Relaxed structures from a DFT study of the asymmetric 44.4° grain boundary (1 -11 5)/(-1 -1 1) (Σ21) in CsCl-type RuAl

They can include metastable forms and reference structures, such as a clean host or a free molecule. Learned potentials proposed many of the starting structures, and made any amorphous part.

A form of the boundary (121 Al and 121 Ru atoms), relaxed in r2SCAN:
242
Lattice="7.3069 0 0.006 3.6535 14.7653 -0.0032 -0.1613 6.2359 30.3999" pbc="T T T"
Al 0 0 0
Ru 8.528 8.749 0.137
Al 6.08 2.713 0.222
Ru 7.318 11.458 0.393
Al 4.865 5.421 0.491
Ru 6.098 14.163 0.613
Ru 1.211 2.106 0.827
Al 3.649 8.142 0.752
Al 9.747 10.848 1.033
Ru 7.304 4.816 1.073
Ru 6.091 7.551 1.342
Al 8.528 13.546 1.263
Al 3.643 1.497 1.474
Ru 4.884 10.245 1.624
Al 2.435 4.214 1.692
Al 8.53 6.941 1.933
Ru 3.663 12.954 1.871
Ru 6.083 0.9 2.073
Al 7.327 9.666 2.223
Ru 4.855 3.608 2.316
Al 6.101 12.353 2.492
Ru 3.638 6.346 2.578
Al 4.876 15.05 2.694
Al 7.295 3.013 2.914
Ru 2.446 9.042 2.881
Al 6.077 5.751 3.137
Ru 8.541 11.74 3.147
Ru 7.306 14.444 3.348
Ru 2.408 2.398 3.538
Al 4.891 8.434 3.453
Ru 1.213 5.144 3.749
Al 3.676 11.147 3.738
Al 9.743 13.855 3.949
Ru 7.347 7.855 4.023
Al 4.845 1.771 4.15
Ru 6.134 10.55 4.349
Al 3.584 4.544 4.39
Ru 4.868 13.247 4.601
Ru 7.291 1.188 4.745
Al 2.42 7.247 4.737
Ru 6.012 3.952 4.95
Al 8.547 9.9 5.042
Ru 4.848 6.59 5.271
Al 7.261 12.669 5.254
Al 6.071 15.302 5.406
Al 1.121 3.406 5.553
Ru 3.721 9.339 5.588
Al 7.329 6.042 5.721
Ru 9.719 12.048 5.859
Al 6.153 8.661 6.031
Ru 8.529 14.696 6.092
Ru 3.515 2.717 6.174
Al 4.948 11.457 6.397
Ru 2.328 5.447 6.614
Al 3.667 14.092 6.65
Al 5.917 2.192 6.656
Al 4.628 4.738 7.083
Ru 8.428 8.141 7.101
Ru 7.429 11 7.197
Ru 1 1.597 7.301
Al 3.653 7.511 7.267
Al 2.681 10.275 7.589
Ru 7.054 4.232 7.707
Ru 5.941 13.525 7.764
Ru 6.204 6.552 7.858
Al 7.217 15.747 7.867
Al 8.51 13.099 8.185
Al 2.281 3.493 8.25
Ru 5.699 9.369 8.333
Ru 9.805 15.355 8.588
Al 1.326 5.944 8.883
Ru 4.855 2.975 8.992
Al 4.72 11.627 9.188
Al 8.219 9.512 9.256
Al 5.032 15.517 9.455
Al 4.715 7.401 9.575
Ru 7.379 2.946 9.85
Ru 3.634 5.177 9.756
Ru 3.421 9.491 9.921
Ru 7.141 11.617 9.856
Ru 3.433 13.649 10.012
Ru 7.16 7.484 10.081
Ru 7.406 15.633 10.261
Al 6.093 5.171 10.647
Al 5.926 9.534 10.936
Al 2.254 11.531 10.861
Al 5.944 13.545 10.898
Al 2.446 3.068 10.954
Al 2.348 7.384 10.985
Al 9.811 15.83 11.095
Ru 1.162 5.22 11.54
Ru 8.44 13.674 11.632
Ru 4.863 3.132 11.65
Ru 4.707 11.547 11.738
Ru 8.391 9.476 11.765
Ru 4.806 7.314 11.887
Ru 4.906 15.73 11.851
Al 3.55 5.194 12.511
Al 7.294 3.132 12.582
Al 7.273 7.313 12.648
Al 3.519 9.445 12.608
Al 7.195 11.568 12.583
Al 3.56 13.656 12.649
Al 7.303 15.795 12.777
Ru 6.003 5.202 13.363
Ru 2.39 3.121 13.475
Ru 2.381 7.319 13.504
Ru 5.981 9.438 13.482
Ru 2.334 11.554 13.478
Ru 6.014 13.646 13.468
Ru 9.725 15.785 13.558
Al 1.108 5.211 14.222
Al 4.816 3.126 14.332
Al 8.439 9.434 14.339
Al 4.791 11.553 14.34
Al 8.45 13.663 14.286
Al 4.817 7.326 14.406
Al 4.847 15.775 14.438
Ru 3.546 5.221 15.125
Ru 7.253 7.32 15.2
Ru 3.573 9.443 15.211
Ru 7.251 11.545 15.191
Ru 3.571 13.669 15.203
Ru 3.585 17.877 15.198
Ru 7.278 15.767 15.278
Al 5.977 5.213 15.965
Al 6.008 13.663 15.996
Al 2.374 7.325 16.117
Al 6.033 9.436 16.063
Al 2.385 11.555 16.064
Al 6.008 17.862 16.071
Al 9.717 15.777 16.181
Ru 1.099 5.203 16.845
Ru 4.81 7.343 16.935
Ru 8.49 9.434 16.925
Ru 4.843 11.55 16.921
Ru 8.443 13.669 16.899
Ru 8.434 17.868 16.927
Ru 4.822 15.786 17.04
Al 3.522 5.193 17.626
Al 7.264 7.332 17.753
Al 3.629 9.421 17.82
Al 7.305 11.543 17.795
Al 3.551 13.675 17.755
Al 3.53 17.857 17.821
Al 7.274 15.794 17.892
Ru 6.018 13.675 18.516
Ru 5.919 5.258 18.552
Ru 2.433 11.512 18.638
Ru 6.117 9.442 18.664
Ru 2.384 7.315 18.77
Ru 5.961 17.857 18.753
Ru 9.662 15.768 18.863
Al 1.014 5.159 19.307
Al 8.477 13.605 19.418
Al 8.379 17.921 19.448
Al 4.88 7.444 19.504
Al 1.264 9.458 19.535
Al 4.898 11.454 19.466
Al 4.731 15.817 19.756
Ru 3.419 5.355 20.141
Ru 3.664 13.504 20.322
Ru 7.391 7.34 20.391
Ru 3.683 9.372 20.546
Ru 7.403 11.497 20.481
Ru 7.19 15.811 20.647
Ru 3.445 18.042 20.553
Al 6.11 13.588 20.827
Al 5.792 5.472 20.947
Al 2.605 11.477 21.147
Al 6.104 9.361 21.214
Ru 5.969 18.014 21.411
Al 9.498 15.045 21.52
Ru 1.019 5.633 21.814
Ru 5.125 11.62 22.069
Al 2.314 7.889 22.217
Al 8.544 17.496 22.152
Al 3.607 5.241 22.536
Ru 4.62 14.437 22.544
Ru 4.883 7.463 22.638
Ru 3.77 16.756 22.695
Al 8.143 10.714 22.813
Al 7.171 13.478 23.135
Ru 9.824 19.392 23.101
Ru 3.395 9.988 23.205
Ru 2.396 12.848 23.302
Al 6.196 16.251 23.32
Al 4.908 18.796 23.747
Al 7.157 6.897 23.753
Ru 8.496 15.541 23.788
Al 5.876 9.532 24.006
Ru 7.309 18.272 24.228
Ru 2.295 6.293 24.31
Al 4.672 12.328 24.372
Ru 1.105 8.94 24.543
Al 3.495 14.946 24.681
Ru 7.104 11.649 24.815
Al 9.703 17.583 24.849
Al 4.753 5.687 24.997
Al 3.563 8.32 25.148
Ru 5.977 14.399 25.132
Al 2.277 11.089 25.361
Ru 4.812 17.036 25.453
Al 8.404 13.741 25.666
Ru 3.534 19.8 25.658
Ru 5.957 7.742 25.802
Al 7.241 16.444 26.012
Ru 4.69 10.439 26.054
Al 5.979 19.217 26.253
Ru 3.477 13.133 26.38
Al 1.081 7.134 26.454
Al 7.148 9.841 26.665
Ru 9.612 15.845 26.653
Al 5.933 12.554 26.949
Ru 8.416 18.591 26.865
Ru 3.518 6.545 27.055
Ru 2.283 9.248 27.256
Al 4.747 15.238 27.266
Ru 8.379 11.946 27.522
Al 3.529 17.975 27.489
Al 5.948 5.938 27.709
Ru 7.186 14.642 27.825
Al 4.723 8.636 27.91
Ru 5.969 17.381 28.087
Al 3.497 11.323 28.18
Ru 4.741 20.088 28.33
Ru 7.161 8.035 28.531
Al 2.294 14.048 28.47
Al 8.389 16.775 28.71
Ru 5.94 10.743 28.778
Al 7.181 19.492 28.929
Al 2.296 7.443 29.139
Ru 4.733 13.438 29.06
Ru 3.52 16.173 29.33
Al 1.077 10.14 29.37
Ru 9.613 18.882 29.575
Al 7.175 12.846 29.651
Ru 4.727 6.826 29.789
Al 5.96 15.567 29.911
Ru 3.507 9.53 30.01
Al 4.744 18.275 30.181
Ru 2.296 12.24 30.266

A form of the boundary (128 Al and 128 Ru atoms), relaxed in r2SCAN:
256
Lattice="7.3069 0 0.0011 3.6535 14.7653 -0.0065 2.3052 0.772 32.132" pbc="T T T"
Al 0 0 0
Ru 8.535 8.722 0.114
Al 6.071 2.724 0.277
Ru 7.317 11.441 0.353
Al 4.85 5.426 0.524
Ru 6.094 14.163 0.606
Al 3.656 8.125 0.756
Ru 1.2 2.119 0.888
Al 9.757 10.842 0.966
Ru 7.291 4.834 1.127
Al 8.556 13.548 1.191
Ru 6.094 7.517 1.342
Al 3.654 1.519 1.479
Ru 4.89 10.231 1.561
Al 2.417 4.243 1.72
Ru 3.675 12.961 1.823
Al 8.519 6.912 1.993
Ru 6.092 0.923 2.107
Al 7.32 9.628 2.189
Ru 4.842 3.634 2.398
Al 6.093 12.363 2.435
Ru 3.642 6.304 2.638
Al 1.212 0.297 2.709
Ru 2.428 9.015 2.821
Al 7.258 3.048 2.989
Ru 8.536 11.755 3.049
Al 6.079 5.711 3.252
Ru 7.35 14.434 3.268
Al 4.891 8.403 3.404
Ru 2.413 2.458 3.547
Al 3.68 11.143 3.597
Ru 8.513 5.092 3.876
Al 9.773 13.883 3.895
Ru 7.291 7.825 4.057
Al 4.835 1.834 4.208
Ru 6.103 10.568 4.242
Al 3.612 4.471 4.581
Ru 4.9 13.254 4.601
Al 2.37 7.156 4.715
Ru 7.273 1.271 4.857
Al 8.463 9.981 4.9
Al 2.431 0.638 5.113
Ru 6.033 3.898 5.208
Al 7.337 12.628 5.173
Ru 4.83 6.585 5.354
Ru 3.588 9.305 5.391
Al 1.215 3.304 5.663
Ru 9.81 12.044 5.687
Al 7.324 5.989 5.889
Al 6.045 8.835 6.027
Ru 8.472 14.76 6.011
Al 4.869 11.283 6.261
Ru 3.56 2.482 6.524
Al 10.911 14.264 6.485
Ru 2.322 5.294 6.822
Ru 8.372 8.201 6.76
Al 6.135 2.214 7.088
Al 3.438 7.638 7.191
Ru 7.213 11.003 7.247
Al 4.706 4.688 7.291
Al 9.677 10.151 7.401
Al 2.476 0.203 7.616
Ru 5.917 6.934 7.759
Al 9.109 12.83 7.766
Ru 1.274 2.504 8.141
Ru 4.831 9.528 8.144
Ru 4.709 12.836 8.187
Ru 4.855 0.416 8.475
Al 8.401 6.59 8.541
Ru 7.02 4.484 8.576
Al 7.229 9.023 8.965
Al 3.591 2.487 9.14
Al 7.329 0.309 9.178
Ru 3.787 6.424 9.243
Al 7.088 12.965 9.291
Al 3.516 11.06 9.524
Ru 9.673 8.693 9.731
Ru 6.09 2.479 9.827
Ru 2.245 4.579 9.763
Ru 2.374 0.354 10.029
Ru 6.001 10.923 10.079
Ru 9.594 13.1 10.131
Ru 6.12 6.706 10.198
Al 8.449 2.437 10.848
Al 4.808 4.523 10.797
Al 4.728 8.859 10.825
Al 8.437 10.888 10.922
Al 4.785 13.039 10.945
Al 4.761 0.402 11.036
Al 8.625 6.726 11.08
Ru 7.262 4.625 11.488
Ru 7.186 8.748 11.628
Ru 7.232 0.385 11.749
Ru 3.578 2.524 11.669
Ru 3.684 6.713 11.774
Ru 7.232 13.013 11.809
Ru 3.548 10.919 11.879
Al 6.031 2.518 12.538
Al 2.368 0.384 12.629
Al 2.356 4.58 12.561
Al 9.637 8.799 12.569
Al 6.026 10.902 12.659
Al 9.655 13.053 12.704
Al 6.074 6.686 12.764
Ru 8.446 2.505 13.423
Ru 4.801 4.607 13.409
Ru 4.781 8.795 13.45
Ru 4.8 0.414 13.518
Ru 8.509 6.685 13.506
Ru 8.455 10.904 13.506
Ru 4.801 13.032 13.516
Al 7.246 0.391 14.335
Al 3.573 2.512 14.288
Al 7.23 4.585 14.261
Al 7.219 8.803 14.28
Al 3.62 6.698 14.408
Al 10.904 10.922 14.421
Al 7.247 13.036 14.38
Ru 2.368 0.386 15.206
Ru 6.016 2.503 15.162
Ru 2.359 4.593 15.16
Ru 9.656 8.812 15.173
Ru 6.039 10.917 15.24
Ru 6.057 6.697 15.254
Ru 9.684 13.042 15.252
Al 8.447 2.491 16.03
Al 4.792 4.595 16.024
Al 4.779 8.815 16.032
Al 8.492 6.707 16.1
Al 8.479 10.927 16.108
Al 4.824 13.03 16.102
Al 8.462 15.144 16.059
Ru 3.587 2.479 16.88
Ru 7.231 4.605 16.892
Ru 7.214 8.825 16.878
Ru 10.902 15.136 16.926
Ru 3.614 6.71 16.959
Ru 10.912 10.929 16.972
Ru 7.254 13.019 16.97
Al 2.366 4.6 17.711
Al 9.651 8.824 17.724
Al 6.023 2.486 17.752
Al 9.698 13.01 17.844
Al 6.025 15.131 17.797
Al 6.052 6.719 17.852
Al 6.04 10.936 17.871
Ru 8.47 2.49 18.616
Ru 4.815 4.618 18.626
Ru 4.762 8.837 18.626
Ru 8.47 15.108 18.614
Ru 8.489 6.727 18.682
Ru 8.47 10.915 18.723
Ru 4.824 13.017 18.709
Al 3.616 2.469 19.428
Al 7.197 8.836 19.368
Al 7.245 4.62 19.473
Al 10.903 15.138 19.503
Al 3.634 6.723 19.563
Al 10.915 10.942 19.571
Al 7.24 13.004 19.594
Ru 6.039 2.509 20.323
Ru 9.723 4.603 20.253
Ru 9.586 8.809 20.358
Ru 6.038 15.136 20.383
Ru 6.084 6.774 20.504
Ru 9.693 12.998 20.463
Ru 6.009 10.897 20.644
Al 4.646 8.796 21.052
Al 8.51 15.12 21.096
Al 8.486 2.483 21.187
Al 4.834 4.634 21.21
Al 8.543 6.662 21.307
Al 8.463 10.998 21.335
Al 4.821 13.085 21.284
Ru 7.151 8.816 21.934
Ru 3.676 2.421 22.001
Ru 7.27 4.599 22.053
Ru 10.897 15.167 22.103
Ru 7.181 13.043 22.305
Ru 3.598 6.829 22.401
Ru 11.025 10.943 22.369
Al 9.755 4.462 22.608
Al 6.182 2.557 22.841
Ru 9.483 9.098 22.889
Al 9.68 13.035 22.992
Al 5.942 15.213 22.954
Al 6.042 6.499 23.167
Al 4.87 8.931 23.591
Ru 6.251 11.038 23.556
Ru 8.415 15.106 23.657
Ru 8.562 2.686 23.945
Ru 8.439 5.994 23.988
Ru 11.997 13.018 23.991
Al 4.162 2.692 24.366
Ru 7.353 8.588 24.373
Al 10.795 15.319 24.516
Al 3.593 5.37 24.731
Al 8.564 10.834 24.841
Ru 6.058 4.519 24.885
Al 9.833 7.884 24.941
Al 7.136 13.308 25.044
Ru 10.948 10.228 25.31
Ru 4.899 7.32 25.372
Al 2.36 1.258 25.647
Ru 9.71 13.04 25.608
Al 8.401 4.239 25.871
Ru 4.798 0.761 26.121
Al 7.226 6.686 26.105
Al 5.947 9.533 26.243
Ru 3.461 3.478 26.445
Al 12.056 12.218 26.469
Ru 9.683 6.217 26.741
Ru 8.441 8.937 26.778
Ru 7.237 11.624 26.924
Al 5.933 2.894 26.959
Al 10.839 14.884 27.019
Al 4.808 5.541 27.232
Ru 5.997 14.251 27.275
Al 10.901 8.366 27.417
Ru 8.371 2.268 27.531
Al 9.659 11.051 27.551
Ru 7.167 4.954 27.89
Al 8.436 13.688 27.924
Ru 5.98 7.697 28.075
Al 3.497 1.639 28.237
Ru 4.758 10.429 28.256
Al 9.591 4.379 28.535
Ru 10.858 13.064 28.585
Al 8.38 7.119 28.728
Ru 5.92 1.087 28.864
Al 7.191 9.811 28.88
Ru 4.735 3.766 29.083
Al 6.012 12.474 29.143
Ru 10.843 6.506 29.311
Al 12.058 15.225 29.423
Ru 9.629 9.218 29.494
Al 7.178 3.159 29.697
Ru 8.429 11.888 29.734
Al 5.951 5.894 29.943
Ru 7.179 14.599 30.025
Al 4.752 8.61 30.139
Ru 9.596 2.56 30.309
Al 10.853 11.279 30.412
Ru 8.38 5.291 30.571
Al 9.617 14.003 30.653
Ru 7.177 8.005 30.79
Al 4.715 1.974 30.941
Ru 5.98 10.688 31.005
Al 3.514 4.68 31.166
Ru 12.071 13.402 31.244
Al 9.615 7.397 31.376
Ru 7.177 1.358 31.526
Al 8.42 10.096 31.608
Ru 5.954 4.081 31.779
Al 7.2 12.798 31.855
Ru 4.736 6.8 32.018

A form of the boundary (126 Al and 126 Ru atoms), relaxed in r2SCAN:
252
Lattice="7.3069 0 0.0064 3.6535 14.7653 -0.0077 -0.3867 5.1642 31.5919" pbc="T T T"
Al 0 0 0
Ru 8.509 8.753 0.131
Al 6.123 2.686 0.23
Ru 7.279 11.478 0.361
Al 4.895 5.42 0.468
Ru 6.086 14.175 0.613
Al 3.638 8.147 0.737
Ru 1.227 2.104 0.884
Al 9.709 10.868 0.98
Ru 7.326 4.809 1.12
Al 8.52 13.558 1.236
Ru 6.08 7.523 1.355
Al 3.66 1.49 1.5
Ru 4.826 10.263 1.601
Al 2.485 4.183 1.688
Al 8.559 6.922 1.924
Ru 3.624 12.954 1.874
Ru 6.101 0.892 2.105
Al 7.273 9.693 2.177
Ru 4.923 3.611 2.305
Al 6.069 12.375 2.432
Ru 3.674 6.318 2.577
Al 4.86 15.059 2.718
Ru 2.401 9.074 2.833
Al 7.3 3.009 3.01
Ru 8.495 11.762 3.118
Al 6.103 5.686 3.226
Ru 7.297 14.448 3.346
Al 4.803 8.447 3.424
Ru 2.425 2.391 3.621
Ru 1.307 5.054 3.767
Al 3.545 11.143 3.772
Ru 7.308 7.856 3.933
Al 9.698 13.855 3.986
Al 4.895 1.859 4.094
Al 3.736 4.445 4.306
Ru 5.991 10.57 4.253
Ru 4.799 13.212 4.544
Al 2.425 7.281 4.6
Ru 7.258 1.243 4.863
Al 8.44 9.993 4.95
Al 7.231 12.556 5.142
Ru 6.063 3.938 5.344
Ru 4.819 6.604 5.318
Al 5.922 15.265 5.339
Al 7.508 6.074 5.567
Ru 3.561 9.373 5.676
Al 1.263 3.324 5.785
Al 6.015 8.719 5.814
Ru 8.343 14.882 6.021
Ru 9.555 12.093 6.131
Ru 3.67 2.36 6.348
Al 4.747 11.549 6.377
Al 3.712 14.151 6.513
Ru 8.273 8.146 6.745
Ru 3.416 4.844 6.764
Al 6.351 1.852 7.08
Al 3.27 7.447 7.167
Ru 6.867 10.587 7.214
Ru 6.328 13.549 7.268
Al 6.055 5.653 7.421
Ru 1.542 1.377 7.737
Al 9.311 10.144 7.748
Ru 1.465 5.709 7.874
Ru 5.476 7.993 8.043
Ru 5.11 3.613 8.192
Ru 9.046 14.108 8.191
Al 3.973 1.451 8.829
Al 7.655 3.558 8.874
Al 4.363 10.002 8.894
Al 7.723 12.117 8.917
Al 4.187 14.153 9.045
Al 4.035 5.792 9.106
Al 7.688 7.779 9.121
Ru 2.888 11.969 9.463
Ru 2.775 3.599 9.599
Ru 2.824 7.931 9.6
Ru 10.088 16.215 9.667
Ru 6.489 5.675 9.824
Ru 6.651 9.989 9.778
Ru 6.565 14.197 9.781
Al 5.241 16.298 10.541
Al 1.64 5.728 10.592
Al 5.308 7.85 10.643
Al 5.305 12.065 10.645
Al 5.244 3.585 10.713
Al 9.018 9.972 10.715
Al 8.977 14.167 10.766
Ru 4.128 9.962 11.433
Ru 0.405 3.617 11.465
Ru 4.046 5.756 11.529
Ru 7.751 7.849 11.549
Ru 7.742 12.068 11.463
Ru 4.114 14.164 11.5
Ru 7.681 16.273 11.476
Al 2.835 3.623 12.286
Al 2.877 7.876 12.321
Al 2.886 12.051 12.286
Al 10.142 16.281 12.312
Al 6.503 5.723 12.384
Al 6.535 9.961 12.397
Al 6.538 14.165 12.402
Ru 5.271 3.614 13.237
Ru 1.641 5.74 13.2
Ru 5.303 7.841 13.217
Ru 8.977 9.968 13.234
Ru 5.306 12.066 13.212
Ru 5.283 16.285 13.182
Ru 8.981 14.166 13.253
Al 4.103 9.952 14.043
Al 0.422 3.624 14.061
Al 4.075 5.74 14.082
Al 7.731 7.848 14.11
Al 7.735 12.065 14.068
Al 4.102 14.175 14.081
Al 7.722 16.272 14.069
Ru 2.861 3.622 14.923
Ru 6.514 5.723 14.947
Ru 2.864 7.847 14.933
Ru 2.871 12.065 14.91
Ru 10.166 16.285 14.933
Ru 6.524 9.96 14.961
Ru 6.529 14.173 14.955
Al 5.299 3.618 15.823
Al 1.64 5.735 15.773
Al 5.304 7.842 15.797
Al 1.647 9.953 15.798
Al 5.298 12.065 15.799
Al 8.962 14.171 15.823
Al 5.302 16.288 15.773
Ru 4.072 5.733 16.641
Ru 4.078 9.946 16.635
Ru 4.087 14.183 16.649
Ru 0.435 3.622 16.663
Ru 7.73 7.841 16.686
Ru 7.737 12.059 16.663
Ru 7.74 16.285 16.673
Al 2.88 3.634 17.527
Al 6.499 5.731 17.515
Al 2.866 7.841 17.528
Al 2.871 12.059 17.486
Al 6.527 14.166 17.514
Al 10.179 16.282 17.535
Al 6.499 9.954 17.553
Ru 1.62 5.74 18.343
Ru 5.318 3.621 18.414
Ru 5.295 7.84 18.384
Ru 1.624 9.938 18.362
Ru 5.299 12.065 18.379
Ru 8.961 14.166 18.396
Ru 5.33 16.292 18.359
Al 4.064 5.741 19.194
Al 4.066 9.945 19.199
Al 4.099 14.183 19.212
Al 0.459 3.625 19.284
Al 7.715 7.856 19.31
Al 7.724 12.03 19.275
Al 7.767 16.283 19.31
Ru 2.85 12.058 20.047
Ru 2.921 3.633 20.12
Ru 6.487 5.742 20.096
Ru 2.859 7.838 20.133
Ru 6.555 14.151 20.067
Ru 10.196 16.289 20.131
Ru 6.473 9.944 20.163
Al 1.625 5.74 20.83
Al 1.583 9.934 20.881
Al 5.357 16.321 20.883
Al 5.296 7.841 20.951
Al 5.293 12.056 20.953
Al 8.961 14.178 21.004
Al 5.36 3.608 21.055
Ru 4.036 5.71 21.815
Ru 3.951 9.917 21.818
Ru 4.112 14.231 21.772
Ru 0.514 3.691 21.929
Ru 7.777 11.975 21.996
Ru 7.826 16.308 21.997
Ru 7.714 7.937 22.133
Al 2.914 12.127 22.475
Al 6.567 14.115 22.49
Al 6.414 5.754 22.551
Al 2.879 7.789 22.679
Al 6.238 9.905 22.702
Al 2.947 16.348 22.722
Al 6.628 18.455 22.767
Ru 1.555 5.798 23.405
Ru 5.491 16.293 23.403
Ru 5.125 11.913 23.553
Ru 9.136 14.197 23.722
Al 1.291 9.762 23.848
Ru 9.059 18.53 23.859
Al 4.547 14.253 24.175
Ru 4.273 6.357 24.328
Ru 3.734 9.319 24.382
Al 7.331 12.459 24.429
Al 4.251 18.054 24.516
Ru 7.185 15.062 24.832
Ru 2.328 11.76 24.851
Al 6.89 5.756 25.083
Al 5.854 8.357 25.219
Ru 6.931 17.546 25.248
Ru 1.046 7.813 25.465
Ru 2.259 5.025 25.575
Al 4.587 11.187 25.782
Al 9.339 16.582 25.811
Ru 7.041 10.533 25.92
Al 3.093 13.832 26.029
Al 4.679 4.641 26.257
Ru 5.783 13.303 26.278
Ru 4.538 15.968 26.252
Al 3.37 7.35 26.454
Al 2.161 9.913 26.646
Ru 3.344 18.663 26.733
Al 8.176 12.625 26.996
Ru 5.802 6.694 27.052
Ru 4.61 9.337 27.343
Al 6.866 15.461 27.29
Al 5.706 18.047 27.502
Al 0.903 6.051 27.61
Ru 3.293 12.05 27.663
Al 7.056 8.764 27.824
Ru 9.294 14.853 27.829
Ru 8.176 17.515 27.975
Ru 3.304 5.458 28.25
Al 5.798 11.46 28.172
Al 4.498 14.22 28.37
Ru 2.106 8.144 28.478
Al 3.301 16.897 28.586
Ru 8.2 10.832 28.763
Al 5.741 4.847 28.878
Ru 6.927 13.588 29.019
Al 4.532 7.531 29.164
Ru 5.678 16.295 29.291
Al 3.328 10.213 29.419
Ru 4.5 19.014 29.491
Ru 6.978 6.952 29.722
Al 2.042 12.985 29.672
Al 8.116 15.724 29.908
Ru 5.775 9.643 29.995
Al 6.942 18.416 30.096
Ru 4.521 12.383 30.241
Al 2.081 6.349 30.36
Ru 3.275 15.097 30.476
Al 0.892 9.038 30.616
Ru 9.375 17.803 30.712
Al 6.964 11.759 30.859
Ru 4.515 5.732 30.983
Al 5.707 14.486 31.128
Ru 3.322 8.428 31.235
Al 4.478 17.22 31.366
Ru 2.093 11.153 31.465
